Relaxed crystal structures

KPt2As2 (C2/m), relaxed in r2SCAN+rVV10:
{"group": "C2/m", "cell": {"a": 12.188, "b": 4.402, "c": 4.589, "beta": 113.34}, "sites": [["K", "2a", 0, 0, 0], ["Pt", "4i", 0.243, 0, 0.803], ["As", "4i", 0.3408, 0, 0.4062]]}

Ca2Pt2Cd (Immm), relaxed in r2SCAN+rVV10:
{"group": "Immm", "cell": {"a": 4.429, "b": 5.849, "c": 8.464}, "sites": [["Ca", "4j", 0.5, 0, 0.2988], ["Pt", "4h", 0, 0.2262, 0.5], ["Cd", "2a", 0, 0, 0]]}

CaPt2Al2 (P4/nmm), relaxed in r2SCAN+rVV10:
{"group": "P4/nmm", "origin": 2, "cell": {"a": 4.136, "c": 10.692}, "sites": [["Ca", "2c", 0.25, 0.25, 0.7497], ["Pt", "2a", 0.75, 0.25, 0], ["Pt", "2c", 0.25, 0.25, 0.3643], ["Al", "2b", 0.75, 0.25, 0.5], ["Al", "2c", 0.25, 0.25, 0.1309]]}

SrPt2Al2 (P4/nmm), relaxed in r2SCAN+rVV10:
{"group": "P4/nmm", "origin": 2, "cell": {"a": 4.398, "c": 10.099}, "sites": [["Sr", "2c", 0.25, 0.25, 0.7559], ["Pt", "2a", 0.75, 0.25, 0], ["Pt", "2c", 0.25, 0.25, 0.371], ["Al", "2b", 0.75, 0.25, 0.5], ["Al", "2c", 0.25, 0.25, 0.1201]]}

KPt2Al2 (I4/mmm), relaxed in r2SCAN+rVV10:
{"group": "I4/mmm", "cell": {"a": 4.186, "c": 11.129}, "sites": [["K", "2a", 0, 0, 0], ["Al", "4d", 0, 0.5, 0.25], ["Pt", "4e", 0, 0, 0.3749]]}

CsPt2Al2 (I4/mmm), relaxed in r2SCAN+rVV10:
{"group": "I4/mmm", "cell": {"a": 4.164, "c": 14.477}, "sites": [["Cs", "2a", 0, 0, 0], ["Al", "4d", 0, 0.5, 0.25], ["Pt", "4e", 0, 0, 0.3401]]}

BaPt2In2 (I4/mmm), relaxed in r2SCAN+rVV10:
{"group": "I4/mmm", "cell": {"a": 4.528, "c": 11.639}, "sites": [["Ba", "2a", 0, 0, 0], ["In", "4d", 0, 0.5, 0.25], ["Pt", "4e", 0, 0, 0.3846]]}

Mg2Pt2Al (I4/mmm), relaxed in r2SCAN:
{"group": "I4/mmm", "cell": {"a": 3.209, "c": 15.502}, "sites": [["Al", "2a", 0, 0, 0], ["Pt", "4e", 0, 0, 0.4087], ["Mg", "4e", 0, 0, 0.1866]]}

SrPt2Ge2 (P4/nmm), relaxed in r2SCAN+rVV10:
{"group": "P4/nmm", "origin": 2, "cell": {"a": 4.406, "c": 10.012}, "sites": [["Sr", "2c", 0.25, 0.25, 0.7466], ["Pt", "2a", 0.75, 0.25, 0], ["Pt", "2c", 0.25, 0.25, 0.3769], ["Ge", "2b", 0.75, 0.25, 0.5], ["Ge", "2c", 0.25, 0.25, 0.126]]}

KPt2Si2 (P4/nmm), relaxed in r2SCAN:
{"group": "P4/nmm", "origin": 2, "cell": {"a": 4.314, "c": 9.878}, "sites": [["K", "2c", 0.25, 0.25, 0.7486], ["Pt", "2a", 0.75, 0.25, 0], ["Pt", "2c", 0.25, 0.25, 0.3779], ["Si", "2b", 0.75, 0.25, 0.5], ["Si", "2c", 0.25, 0.25, 0.121]]}

KPt2Sn2 (P4/nmm), relaxed in r2SCAN+rVV10:
{"group": "P4/nmm", "origin": 2, "cell": {"a": 4.711, "c": 10.455}, "sites": [["K", "2c", 0.25, 0.25, 0.7576], ["Pt", "2a", 0.75, 0.25, 0], ["Pt", "2c", 0.25, 0.25, 0.3747], ["Sn", "2b", 0.75, 0.25, 0.5], ["Sn", "2c", 0.25, 0.25, 0.1202]]}

BaPt2Al2 (P4/nmm), relaxed in r2SCAN+rVV10:
{"group": "P4/nmm", "origin": 2, "cell": {"a": 4.47, "c": 10.386}, "sites": [["Ba", "2c", 0.25, 0.25, 0.7554], ["Pt", "2a", 0.75, 0.25, 0], ["Pt", "2c", 0.25, 0.25, 0.3746], ["Al", "2b", 0.75, 0.25, 0.5], ["Al", "2c", 0.25, 0.25, 0.1145]]}

BaPt2Al2 (P4/nmm), relaxed in PBEsol:
{"group": "P4/nmm", "origin": 2, "cell": {"a": 4.444, "c": 10.358}, "sites": [["Ba", "2c", 0.25, 0.25, 0.7553], ["Pt", "2a", 0.75, 0.25, 0], ["Pt", "2c", 0.25, 0.25, 0.3739], ["Al", "2b", 0.75, 0.25, 0.5], ["Al", "2c", 0.25, 0.25, 0.1169]]}

SrPt2Si2 (P4/nmm), relaxed in r2SCAN+rVV10:
{"group": "P4/nmm", "origin": 2, "cell": {"a": 4.277, "c": 9.913}, "sites": [["Sr", "2c", 0.25, 0.25, 0.7452], ["Pt", "2a", 0.75, 0.25, 0], ["Pt", "2c", 0.25, 0.25, 0.3773], ["Si", "2b", 0.75, 0.25, 0.5], ["Si", "2c", 0.25, 0.25, 0.1274]]}

SrPt2Ga2 (P4/nmm), relaxed in r2SCAN:
{"group": "P4/nmm", "origin": 2, "cell": {"a": 4.395, "c": 10.232}, "sites": [["Sr", "2c", 0.25, 0.25, 0.753], ["Pt", "2a", 0.75, 0.25, 0], ["Pt", "2c", 0.25, 0.25, 0.3712], ["Ga", "2b", 0.75, 0.25, 0.5], ["Ga", "2c", 0.25, 0.25, 0.124]]}

BaPt2Ge2 (P4/nmm), relaxed in r2SCAN+rVV10:
{"group": "P4/nmm", "origin": 2, "cell": {"a": 4.505, "c": 10.155}, "sites": [["Ba", "2c", 0.25, 0.25, 0.7462], ["Pt", "2a", 0.75, 0.25, 0], ["Pt", "2c", 0.25, 0.25, 0.3803], ["Ge", "2b", 0.75, 0.25, 0.5], ["Ge", "2c", 0.25, 0.25, 0.1206]]}
